Relaxed structures from a DFT study of a Si vacancy near the interface of SiO2 on Si(001) (model 3)

They can include metastable forms and reference structures, such as a clean host or a free molecule. Learned potentials proposed many of the starting structures, and made any amorphous part.

A periodic cell (H6O69Si132, charge -3, net moment 1 μB), relaxed in r2SCAN:
207
Lattice="10.8886 0 0 0 10.8886 0 0.5359 0.1607 30.0152" pbc="T T T"
O 2.868 8.224 0.161
O 8.348 2.739 0.275
Si 4.471 4.138 0.693
Si 1.711 7.165 0.704
Si 3.973 9.354 0.682
Si 1.361 1.348 0.801
Si 7.546 7.459 0.843
Si 7.347 1.573 0.903
Si 9.464 3.795 0.902
Si 9.247 9.177 0.901
Si 2.862 5.43 1.881
Si 2.877 0.048 2.039
Si 8.384 5.572 2.027
Si 5.641 8.263 1.995
Si 5.721 2.778 2.115
Si 0.211 8.327 2.136
Si 8.48 0.04 2.304
Si 0.054 2.627 2.252
Si 4.274 6.777 3.28
Si 4.231 1.438 3.384
Si 1.554 4.076 3.354
Si 7.021 4.196 3.43
Si 9.775 6.848 3.442
Si 6.915 9.614 3.474
Si 1.505 9.768 3.595
Si 9.874 1.307 3.824
Si 2.883 8.156 4.625
Si 5.533 0.054 4.789
Si 2.68 2.559 4.77
Si 8.316 2.764 4.785
Si 0.185 5.416 4.756
Si 5.556 5.457 4.753
Si 8.383 8.262 4.776
Si 0.746 0.565 5.452
Si 4.125 4.022 5.999
Si 6.919 1.404 6.123
Si 9.683 4.076 6.142
Si 1.528 6.823 6.064
Si 6.955 6.851 6.071
Si 4.172 9.497 6.067
Si 9.82 9.699 6.069
Si 11.004 2.491 7.247
Si 2.588 10.827 7.174
Si 5.487 2.727 7.415
Si 2.826 5.396 7.411
Si 8.264 5.435 7.421
Si 10.974 8.143 7.406
Si 5.543 8.159 7.428
Si 8.285 10.876 7.438
Si 4.023 1.307 8.605
Si 1.405 3.957 8.659
Si 9.607 1.38 8.794
Si 6.884 4.069 8.775
Si 4.173 6.782 8.785
Si 9.632 6.773 8.767
Si 1.443 9.495 8.754
Si 6.873 9.546 8.777
Si 5.42 10.924 10.042
Si 2.798 2.684 10.068
Si 10.989 5.348 10.064
Si 5.548 5.432 10.141
Si 8.247 8.142 10.086
Si 2.788 8.155 10.132
Si 10.964 10.857 10.114
Si 8.225 2.706 10.161
Si 1.445 6.718 11.448
Si 1.464 1.327 11.459
Si 6.777 1.37 11.471
Si 4.176 4.041 11.461
Si 9.624 4.065 11.496
Si 6.919 6.797 11.494
Si 9.581 9.482 11.453
Si 4.135 9.567 11.468
Si 8.145 10.824 12.739
Si 11.007 2.682 12.803
Si 2.857 5.411 12.824
Si 10.913 8.057 12.768
Si 5.531 8.208 12.761
Si 5.49 2.744 12.928
Si 8.278 5.434 12.871
Si 2.796 10.901 12.894
Si 9.54 1.286 14.008
Si 4.227 6.868 14.141
Si 1.377 9.41 14.077
Si 1.517 4.026 14.174
Si 6.832 9.51 14.21
Si 4.139 1.389 14.338
Si 6.912 4.132 14.281
Si 9.615 6.775 14.281
Si 10.818 10.722 15.327
Si 8.321 2.652 15.467
Si 11.059 5.372 15.532
Si 2.77 8.152 15.465
Si 5.715 5.739 15.593
Si 8.21 8.175 15.592
Si 5.529 10.889 15.638
Si 2.998 2.958 15.704
O 0.986 0.832 16.102
Si 10.05 3.633 16.717
Si 4.173 4.613 16.813
Si 1.75 6.539 16.83
Si 7.22 1.139 16.88
Si 3.959 9.599 16.854
Si 9.343 9.739 16.85
Si 0.763 2.005 17.189
O 2.282 2.589 17.205
Si 6.862 7.114 17.211
O 2.971 5.59 17.397
O 8.298 10.895 17.414
H 3.051 10.516 17.602
O 4.967 3.998 18.112
H 9.652 4.006 18.09
O 6.72 1.987 18.203
O 1.034 7.191 18.155
O 9.946 8.991 18.201
Si 5.345 8.516 18.352
O 11.172 1.276 18.564
Si 6.267 3.4 18.843
O 7.51 4.452 18.906
O 9.521 6.428 18.929
Si 10.58 7.667 18.895
Si 7.938 6.025 19.094
O 5.964 9.794 19.23
O 4.761 7.501 19.536
Si 10.902 1.232 20.138
O 5.806 3.126 20.362
O 11.021 8.103 20.401
O 9.314 1.161 20.517
O 7.703 6.32 20.707
Si 5.647 10.378 20.706
O 0.682 10.749 20.711
O 4.669 0.774 20.763
O 0.65 2.563 20.776
O 3.244 2.918 21.078
Si 4.565 7.652 21.136
Si 4.725 2.323 21.237
Si 10.927 9.404 21.35
O 7.033 10.857 21.37
O 1.597 4.934 21.459
O 3.044 7.235 21.502
O 4.907 9.191 21.542
Si 8.59 0.219 21.63
Si 1.778 3.315 21.638
O 9.35 9.678 21.635
O 5.528 6.688 22.002
Si 7.027 6.11 22.167
Si 2.344 6.056 22.356
O 6.994 4.549 22.629
O 0.805 9.14 22.74
O 5.257 2.493 22.762
O 8.758 0.916 23.07
O 1.537 2.828 23.159
O 3.49 5.245 23.16
O 7.753 6.942 23.362
O 1.35 6.69 23.455
Si 6.233 3.485 23.599
H 1.972 3.272 23.896
Si 0.687 8.078 23.951
O 10.037 7.786 24.26
O 7.259 2.565 24.439
Si 8.152 1.215 24.533
O 5.359 4.328 24.668
Si 3.964 5.133 24.695
Si 8.611 7.221 24.714
O 7.249 10.826 24.998
O 4.155 6.6 25.328
O 1.406 8.659 25.253
O 2.779 4.271 25.391
O 9.414 1.492 25.5
O 8.794 5.828 25.529
O 7.966 8.362 25.674
O 5.471 8.882 25.813
H 2.873 10.594 25.924
Si 6.936 9.577 26.004
O 0.835 2.732 26.258
Si 4.59 7.675 26.473
Si 2.159 9.433 26.466
Si 10.215 2.259 26.684
Si 2.126 3.596 26.72
O 9.387 3.625 26.992
Si 9.051 5.217 27.021
O 3.246 8.363 27.061
O 3.256 2.626 27.341
O 5.414 4.169 27.438
O 1.068 9.937 27.541
O 7.034 10.188 27.498
O 5.449 6.843 27.568
O 1.752 4.793 27.724
O 10.305 6.026 27.673
O 5.538 1.472 27.808
O 7.689 5.437 27.849
O 10.362 1.18 27.876
Si 4.699 2.834 28.058
Si 6.106 5.469 28.155
Si 6.257 0.229 28.6
Si 0.645 5.551 28.65
Si 11.089 10.801 28.622
O 10.012 9.822 29.318
O 5.143 10.196 29.317
O 1.379 6.778 29.39
H 7.828 7.41 29.407
O 7.317 0.854 29.632
O 4.512 3.146 29.619
O 10.911 4.458 29.64
O 5.851 5.373 29.744
O 1.154 0.453 29.781
H 2.439 2.538 29.918

A periodic cell (H6O69Si132, charge -3, net moment 1 μB), relaxed in r2SCAN:
207
Lattice="10.8886 0 0 0 10.8886 0 0.5359 0.1607 30.0152" pbc="T T T"
O 2.857 8.138 0.136
O 8.388 2.606 0.36
Si 1.739 7.022 0.649
Si 3.993 9.25 0.627
Si 4.474 4.036 0.709
Si 1.307 1.29 0.793
Si 7.512 7.285 0.808
Si 9.155 9.047 0.819
Si 7.412 1.424 0.999
Si 9.5 3.589 1.099
Si 2.876 5.359 1.9
Si 5.63 8.183 1.95
Si 2.892 10.89 1.926
Si 0.139 8.145 1.952
Si 5.748 2.705 2.129
Si 8.343 5.432 2.059
Si 8.628 10.791 2.37
Si 10.927 2.29 2.516
Si 4.213 1.382 3.347
Si 1.461 4.04 3.31
Si 4.179 6.835 3.276
Si 1.358 9.679 3.266
Si 9.711 6.797 3.401
Si 6.879 9.596 3.382
Si 6.957 4.166 3.498
Si 10.652 0.377 4.125
Si 8.381 2.673 4.625
Si 2.763 8.264 4.607
Si 2.835 2.757 4.706
Si 0.148 5.423 4.736
Si 5.501 5.54 4.728
Si 8.255 8.194 4.691
Si 5.55 0.063 4.757
Si 1.304 1.376 5.872
Si 9.612 9.733 5.86
Si 6.914 1.504 6.043
Si 1.468 6.88 6.026
Si 4.128 9.58 6.033
Si 9.585 4.093 6.051
Si 4.165 4.151 6.068
Si 6.893 6.872 6.082
Si 2.71 0.076 7.313
Si 10.947 8.311 7.279
Si 8.248 0.077 7.362
Si 5.528 2.796 7.416
Si 10.984 2.755 7.377
Si 2.806 5.524 7.42
Si 8.27 5.493 7.405
Si 5.508 8.246 7.414
Si 4.106 1.433 8.695
Si 1.437 4.13 8.747
Si 9.625 6.912 8.698
Si 1.417 9.587 8.723
Si 9.61 1.412 8.765
Si 6.905 4.144 8.78
Si 4.174 6.871 8.797
Si 6.874 9.627 8.751
Si 5.473 0.112 10.075
Si 2.811 2.786 10.11
Si 8.248 2.775 10.142
Si 5.554 5.502 10.136
Si 10.969 5.512 10.069
Si 2.778 8.247 10.113
Si 8.24 8.226 10.065
Si 10.963 10.927 10.118
Si 1.463 1.406 11.458
Si 6.815 1.45 11.492
Si 4.196 4.131 11.487
Si 9.631 4.156 11.476
Si 1.45 6.825 11.463
Si 6.922 6.874 11.483
Si 4.134 9.649 11.459
Si 9.574 9.553 11.453
Si 5.527 8.28 12.744
Si 11.007 2.769 12.783
Si 2.864 5.501 12.822
Si 10.91 8.142 12.772
Si 8.16 10.895 12.753
Si 2.798 0.087 12.882
Si 5.508 2.82 12.932
Si 8.276 5.503 12.857
Si 9.556 1.364 14.007
Si 4.236 6.947 14.142
Si 1.383 9.487 14.073
Si 1.529 4.093 14.155
Si 6.83 9.571 14.204
Si 4.146 1.454 14.33
Si 6.927 4.201 14.284
Si 9.618 6.836 14.273
Si 10.82 10.787 15.314
Si 2.77 8.223 15.449
Si 8.33 2.715 15.459
Si 11.063 5.426 15.507
Si 5.723 5.801 15.578
Si 8.203 8.224 15.581
Si 5.526 10.94 15.627
Si 3 3.021 15.687
O 0.992 0.888 16.099
Si 10.056 3.695 16.707
Si 4.179 4.673 16.794
Si 1.751 6.596 16.801
Si 9.342 9.789 16.831
Si 7.221 1.192 16.859
Si 3.966 9.642 16.855
Si 0.766 2.061 17.185
O 2.283 2.653 17.188
Si 6.875 7.145 17.212
O 2.977 5.656 17.372
O 8.299 10.947 17.395
H 3.068 10.56 17.616
O 4.969 4.058 18.098
H 9.661 4.082 18.077
O 1.027 7.235 18.126
O 6.708 2.031 18.181
O 9.942 9.036 18.184
Si 5.344 8.527 18.347
O 11.179 1.323 18.557
Si 6.257 3.438 18.833
O 7.507 4.48 18.915
O 9.52 6.476 18.936
Si 10.58 7.713 18.877
Si 7.944 6.049 19.11
O 5.962 9.807 19.222
O 4.779 7.508 19.542
Si 10.894 1.266 20.13
O 5.781 3.143 20.344
O 11.045 8.143 20.377
O 9.304 1.182 20.501
O 4.651 0.78 20.739
O 7.727 6.308 20.736
Si 5.638 10.39 20.694
O 0.677 10.787 20.712
O 0.627 2.602 20.772
O 3.226 2.926 21.067
Si 4.591 7.654 21.145
Si 4.707 2.328 21.217
Si 10.927 9.432 21.336
O 7.022 10.881 21.348
O 1.597 4.952 21.478
O 3.076 7.225 21.523
O 4.917 9.199 21.541
Si 8.582 0.228 21.603
Si 1.767 3.33 21.638
O 9.342 9.687 21.595
O 5.557 6.7 22.023
Si 7.044 6.088 22.193
Si 2.357 6.06 22.38
O 6.979 4.522 22.642
O 5.24 2.477 22.744
O 0.788 9.159 22.736
O 8.743 0.897 23.055
O 1.525 2.822 23.152
O 3.475 5.222 23.197
O 7.783 6.875 23.413
O 1.367 6.717 23.466
Si 6.217 3.448 23.601
H 1.958 3.253 23.896
Si 0.693 8.103 23.953
O 10.049 7.794 24.277
O 7.231 2.509 24.438
Si 8.12 1.154 24.517
O 5.345 4.275 24.684
Si 3.948 5.078 24.732
Si 8.649 7.183 24.755
O 7.223 10.755 24.969
O 1.419 8.696 25.246
O 2.766 4.208 25.432
O 4.146 6.541 25.369
O 9.381 1.393 25.492
O 8.897 5.812 25.593
O 7.975 8.312 25.708
O 5.478 8.823 25.857
Si 6.942 9.53 26.016
H 2.902 10.582 25.999
O 0.836 2.574 26.188
Si 4.583 7.621 26.507
Si 2.17 9.413 26.497
Si 10.21 2.155 26.652
Si 2.105 3.439 26.709
O 9.405 3.531 26.968
Si 9.046 5.114 27.062
O 3.237 8.316 27.076
O 3.249 2.476 27.32
O 5.32 4.109 27.451
O 7.073 10.176 27.493
O 5.427 6.781 27.608
O 1.08 9.887 27.585
O 1.648 4.542 27.774
O 7.631 5.298 27.799
O 10.347 1.106 27.868
O 5.577 1.44 27.878
O 10.245 5.841 27.88
Si 4.657 2.754 28.084
Si 6.063 5.383 28.158
Si 6.29 0.17 28.629
Si 11.036 10.722 28.635
Si 0.634 5.334 28.767
O 9.923 9.724 29.245
O 1.464 6.589 29.339
O 5.154 10.1 29.266
H 7.73 7.24 29.385
O 4.418 3.086 29.639
O 7.325 0.739 29.72
O 5.841 5.269 29.751
O 1.02 0.363 29.862
H 2.26 2.488 29.851
O 11.014 4.311 29.895

A periodic cell (H6O69Si132, charge -2), relaxed in r2SCAN:
207
Lattice="10.8886 0 0 0 10.8886 0 0.5359 0.1607 30.0152" pbc="T T T"
O 2.861 8.143 0.131
O 8.392 2.611 0.348
Si 1.741 7.027 0.631
Si 3.993 9.258 0.615
Si 4.475 4.041 0.694
Si 1.309 1.292 0.762
Si 7.504 7.289 0.794
Si 9.153 9.043 0.801
Si 7.417 1.43 0.985
Si 9.503 3.602 1.077
Si 2.878 5.365 1.885
Si 0.139 8.147 1.935
Si 5.629 8.189 1.939
Si 2.887 10.896 1.912
Si 8.341 5.437 2.041
Si 5.748 2.706 2.114
Si 8.629 10.787 2.355
Si 0.054 2.308 2.481
Si 1.343 9.692 3.247
Si 4.212 1.382 3.331
Si 1.467 4.047 3.295
Si 4.18 6.837 3.263
Si 9.711 6.798 3.383
Si 6.881 9.595 3.373
Si 6.968 4.156 3.481
Si 10.608 0.397 4.074
Si 8.389 2.662 4.626
Si 2.755 8.271 4.585
Si 5.548 0.064 4.741
Si 2.833 2.755 4.69
Si 0.147 5.425 4.718
Si 5.505 5.532 4.708
Si 8.258 8.191 4.678
Si 1.291 1.375 5.842
Si 9.615 9.735 5.838
Si 6.91 1.501 6.032
Si 9.587 4.096 6.037
Si 4.163 4.15 6.048
Si 1.465 6.884 6.006
Si 4.122 9.583 6.012
Si 6.89 6.87 6.06
Si 2.702 0.082 7.287
Si 8.248 0.074 7.343
Si 10.944 8.313 7.26
Si 5.522 2.796 7.4
Si 10.986 2.755 7.357
Si 2.803 5.526 7.397
Si 8.266 5.494 7.385
Si 5.503 8.246 7.388
Si 4.098 1.433 8.675
Si 9.61 1.413 8.742
Si 1.436 4.132 8.725
Si 9.623 6.912 8.675
Si 1.417 9.59 8.701
Si 6.871 9.627 8.725
Si 6.902 4.145 8.759
Si 4.173 6.872 8.773
Si 8.235 8.227 10.046
Si 5.471 0.109 10.057
Si 2.806 2.788 10.096
Si 8.248 2.776 10.126
Si 5.551 5.503 10.121
Si 10.965 5.513 10.052
Si 2.779 8.249 10.096
Si 10.965 10.931 10.102
Si 1.445 6.83 11.443
Si 4.138 9.646 11.448
Si 9.572 9.555 11.432
Si 1.46 1.41 11.45
Si 6.817 1.446 11.472
Si 4.19 4.133 11.475
Si 9.629 4.158 11.462
Si 6.919 6.875 11.465
Si 5.529 8.278 12.75
Si 11.004 2.77 12.792
Si 2.855 5.505 12.825
Si 10.908 8.142 12.771
Si 8.158 10.896 12.755
Si 2.798 0.09 12.883
Si 5.51 2.817 12.929
Si 8.274 5.506 12.855
Si 9.548 1.368 14.015
Si 4.236 6.941 14.146
Si 1.382 9.489 14.073
Si 1.517 4.102 14.165
Si 6.834 9.569 14.208
Si 4.153 1.448 14.335
Si 6.923 4.205 14.282
Si 9.616 6.838 14.275
Si 10.829 10.797 15.338
Si 8.322 2.72 15.486
Si 11.055 5.43 15.534
Si 2.768 8.222 15.468
Si 5.72 5.799 15.601
Si 8.208 8.229 15.601
Si 5.528 10.936 15.647
Si 2.999 3.02 15.702
O 1.004 0.902 16.101
Si 10.059 3.689 16.735
Si 4.177 4.669 16.816
Si 1.749 6.598 16.826
Si 7.218 1.191 16.886
Si 3.962 9.643 16.874
Si 9.35 9.793 16.858
Si 0.774 2.058 17.209
O 2.288 2.658 17.202
Si 6.875 7.152 17.229
O 2.974 5.653 17.383
O 8.305 10.951 17.407
H 3.059 10.567 17.62
O 4.967 4.047 18.108
H 9.665 4.074 18.105
O 1.03 7.241 18.144
O 6.705 2.029 18.201
O 9.947 9.035 18.199
Si 5.343 8.534 18.369
O 11.183 1.299 18.561
Si 6.257 3.439 18.854
O 7.506 4.484 18.901
O 9.521 6.475 18.933
Si 10.582 7.712 18.902
Si 7.947 6.048 19.125
O 5.961 9.817 19.224
O 4.783 7.508 19.55
Si 10.903 1.26 20.142
O 5.786 3.156 20.363
O 11.042 8.141 20.397
O 9.313 1.18 20.505
O 4.661 0.789 20.743
O 7.727 6.304 20.741
Si 5.642 10.397 20.705
O 0.687 10.783 20.723
O 0.642 2.604 20.754
O 3.233 2.93 21.075
Si 4.712 2.333 21.235
Si 4.591 7.657 21.158
O 7.032 10.88 21.348
Si 10.934 9.433 21.36
O 1.602 4.955 21.473
O 3.076 7.228 21.523
O 4.918 9.204 21.542
Si 8.589 0.232 21.615
Si 1.77 3.335 21.639
O 9.35 9.692 21.611
O 5.562 6.704 22.027
Si 7.046 6.089 22.206
Si 2.36 6.06 22.383
O 6.983 4.524 22.65
O 5.248 2.475 22.759
O 0.801 9.159 22.751
O 8.746 0.912 23.059
O 1.514 2.823 23.146
O 3.483 5.222 23.192
O 7.791 6.883 23.41
O 1.371 6.712 23.471
Si 6.224 3.451 23.616
H 1.938 3.251 23.898
Si 0.702 8.097 23.967
O 10.056 7.792 24.285
Si 8.125 1.158 24.526
O 7.24 2.516 24.452
O 5.348 4.281 24.69
Si 3.951 5.082 24.73
Si 8.653 7.185 24.758
O 7.225 10.757 24.966
O 1.43 8.686 25.259
O 2.766 4.212 25.424
O 4.149 6.547 25.365
O 9.386 1.384 25.502
O 8.889 5.809 25.589
O 7.979 8.314 25.709
O 5.481 8.828 25.852
Si 6.945 9.531 26.012
H 2.908 10.581 26.005
O 0.845 2.57 26.181
Si 4.591 7.624 26.504
Si 2.18 9.41 26.504
Si 10.22 2.155 26.653
Si 2.113 3.437 26.7
O 9.417 3.531 26.966
Si 9.053 5.113 27.056
O 3.248 8.316 27.086
O 3.262 2.475 27.306
O 5.328 4.113 27.449
O 7.079 10.177 27.49
O 5.443 6.785 27.6
O 1.089 9.883 27.593
O 1.659 4.535 27.771
O 7.644 5.293 27.808
O 10.363 1.113 27.876
O 5.593 1.449 27.881
O 10.256 5.848 27.862
Si 4.665 2.758 28.076
Si 6.074 5.387 28.152
Si 6.298 0.172 28.622
Si 11.036 10.716 28.631
Si 0.643 5.341 28.748
O 9.914 9.72 29.231
O 1.473 6.596 29.321
O 5.157 10.108 29.261
H 7.723 7.247 29.372
O 4.415 3.091 29.632
O 7.335 0.729 29.721
O 5.844 5.276 29.747
H 2.253 2.462 29.789
O 1.004 0.339 29.882
O 11.018 4.326 29.883

A periodic cell (H6O69Si132, charge -2), relaxed in r2SCAN:
207
Lattice="10.8886 0 0 0 10.8886 0 0.5359 0.1607 30.0152" pbc="T T T"
O 2.879 8.23 0.164
O 8.361 2.743 0.276
Si 4.482 4.145 0.677
Si 1.721 7.17 0.696
Si 3.985 9.359 0.674
Si 1.369 1.348 0.785
Si 7.554 7.464 0.834
Si 7.363 1.577 0.901
Si 9.473 3.805 0.894
Si 9.254 9.18 0.892
Si 2.874 5.437 1.867
Si 2.889 0.058 2.027
Si 8.391 5.579 2.019
Si 5.654 8.27 1.987
Si 5.731 2.783 2.1
Si 0.217 8.334 2.132
Si 0.077 2.643 2.237
Si 8.504 0.042 2.31
Si 1.567 4.091 3.342
Si 4.285 6.778 3.264
Si 4.245 1.446 3.367
Si 7.035 4.193 3.418
Si 9.783 6.851 3.434
Si 6.926 9.621 3.467
Si 1.524 9.773 3.582
Si 9.904 1.33 3.814
Si 2.888 8.147 4.615
Si 2.692 2.567 4.747
Si 0.187 5.417 4.748
Si 5.563 5.454 4.74
Si 5.536 0.058 4.777
Si 8.324 2.763 4.787
Si 8.386 8.261 4.764
Si 0.734 0.53 5.435
Si 4.125 4.025 5.99
Si 4.168 9.499 6.047
Si 6.918 1.401 6.116
Si 9.681 4.083 6.139
Si 1.524 6.823 6.057
Si 6.949 6.853 6.062
Si 9.809 9.686 6.087
Si 10.99 2.48 7.243
Si 2.553 10.805 7.152
Si 5.48 2.724 7.405
Si 2.818 5.393 7.402
Si 8.251 5.434 7.417
Si 10.966 8.129 7.412
Si 5.53 8.159 7.42
Si 8.274 10.875 7.443
Si 3.993 1.312 8.579
Si 1.397 3.949 8.647
Si 9.596 1.378 8.795
Si 6.872 4.067 8.769
Si 4.165 6.777 8.776
Si 9.615 6.767 8.766
Si 1.427 9.488 8.755
Si 6.86 9.539 8.771
Si 5.398 10.913 10.022
Si 2.785 2.683 10.065
Si 10.972 5.342 10.057
Si 5.538 5.43 10.138
Si 2.783 8.146 10.128
Si 8.233 8.14 10.087
Si 10.956 10.858 10.116
Si 8.209 2.706 10.159
Si 1.429 6.715 11.438
Si 9.569 9.482 11.449
Si 1.455 1.327 11.46
Si 6.755 1.366 11.455
Si 4.164 4.042 11.46
Si 9.611 4.061 11.494
Si 6.906 6.795 11.491
Si 4.124 9.561 11.465
Si 8.123 10.825 12.737
Si 10.996 2.68 12.81
Si 2.841 5.414 12.827
Si 10.903 8.052 12.77
Si 5.521 8.207 12.768
Si 5.48 2.742 12.929
Si 8.268 5.433 12.875
Si 2.786 10.899 12.898
Si 9.52 1.287 14.007
Si 4.217 6.864 14.146
Si 1.368 9.407 14.08
Si 1.501 4.029 14.18
Si 6.823 9.509 14.215
Si 4.134 1.382 14.342
Si 6.901 4.132 14.284
Si 9.606 6.773 14.287
Si 10.808 10.724 15.335
Si 8.31 2.653 15.482
Si 11.046 5.372 15.547
Si 2.761 8.15 15.477
Si 5.705 5.736 15.606
Si 8.203 8.176 15.603
Si 5.521 10.885 15.65
Si 2.988 2.954 15.712
O 0.976 0.847 16.088
Si 10.041 3.63 16.733
Si 4.163 4.607 16.826
Si 1.74 6.539 16.845
Si 7.21 1.138 16.896
Si 3.948 9.599 16.866
Si 9.339 9.739 16.866
Si 0.756 2 17.2
O 2.274 2.587 17.208
Si 6.855 7.115 17.22
O 2.959 5.585 17.401
O 8.293 10.896 17.419
H 3.034 10.522 17.599
O 4.957 3.99 18.118
H 9.64 4.004 18.103
O 6.71 1.986 18.211
O 1.028 7.194 18.164
O 9.942 8.99 18.209
Si 5.337 8.52 18.366
O 11.165 1.256 18.56
Si 6.259 3.399 18.856
O 7.5 4.454 18.896
O 9.515 6.428 18.924
Si 10.574 7.667 18.911
Si 7.935 6.022 19.105
O 5.959 9.799 19.231
O 4.759 7.499 19.539
Si 10.905 1.224 20.142
O 5.804 3.132 20.373
O 11.014 8.1 20.412
O 9.317 1.155 20.517
O 7.703 6.314 20.712
Si 5.649 10.378 20.715
O 0.688 10.743 20.712
O 4.676 0.776 20.768
O 0.659 2.561 20.759
O 3.247 2.916 21.089
Si 4.563 7.65 21.143
Si 4.727 2.322 21.252
Si 10.933 9.404 21.364
O 7.04 10.848 21.371
O 1.598 4.932 21.457
O 3.042 7.233 21.502
O 4.908 9.188 21.543
Si 8.595 0.221 21.639
Si 1.776 3.314 21.639
O 9.359 9.683 21.654
O 5.529 6.684 22.002
Si 7.027 6.107 22.176
Si 2.344 6.052 22.358
O 6.997 4.546 22.635
O 0.821 9.137 22.747
O 5.265 2.489 22.774
O 8.756 0.931 23.071
O 1.52 2.826 23.156
O 3.494 5.243 23.157
O 7.75 6.944 23.366
O 1.354 6.684 23.46
Si 6.239 3.485 23.61
H 1.953 3.266 23.896
Si 0.692 8.073 23.956
O 10.039 7.786 24.251
Si 8.159 1.222 24.539
O 7.264 2.57 24.456
O 5.362 4.332 24.674
Si 3.969 5.139 24.692
Si 8.616 7.221 24.713
O 7.264 10.829 25.005
O 4.163 6.607 25.324
O 1.403 8.647 25.265
O 2.782 4.282 25.393
O 9.427 1.496 25.502
O 8.803 5.827 25.527
O 7.976 8.36 25.68
O 5.481 8.889 25.815
H 2.872 10.593 25.914
Si 6.949 9.578 26.005
O 0.848 2.736 26.267
Si 4.599 7.68 26.469
Si 2.166 9.431 26.465
Si 10.226 2.263 26.685
Si 2.142 3.599 26.72
O 9.399 3.628 27.001
Si 9.064 5.22 27.017
O 3.258 8.368 27.064
O 3.277 2.628 27.333
O 5.437 4.172 27.439
O 7.051 10.186 27.503
O 5.459 6.847 27.565
O 1.084 9.939 27.551
O 1.775 4.791 27.738
O 10.322 6.028 27.668
O 5.567 1.481 27.819
O 10.372 1.184 27.88
O 7.708 5.449 27.855
Si 4.717 2.839 28.051
Si 6.123 5.478 28.148
Si 6.278 0.23 28.599
Si 0.66 5.556 28.643
Si 11.094 10.8 28.618
O 10.013 9.82 29.313
O 5.155 10.205 29.318
O 1.383 6.787 29.393
H 7.836 7.415 29.399
O 7.339 0.837 29.648
O 4.516 3.153 29.614
O 10.925 4.468 29.643
O 5.864 5.382 29.741
O 1.142 0.441 29.801
H 2.446 2.527 29.888
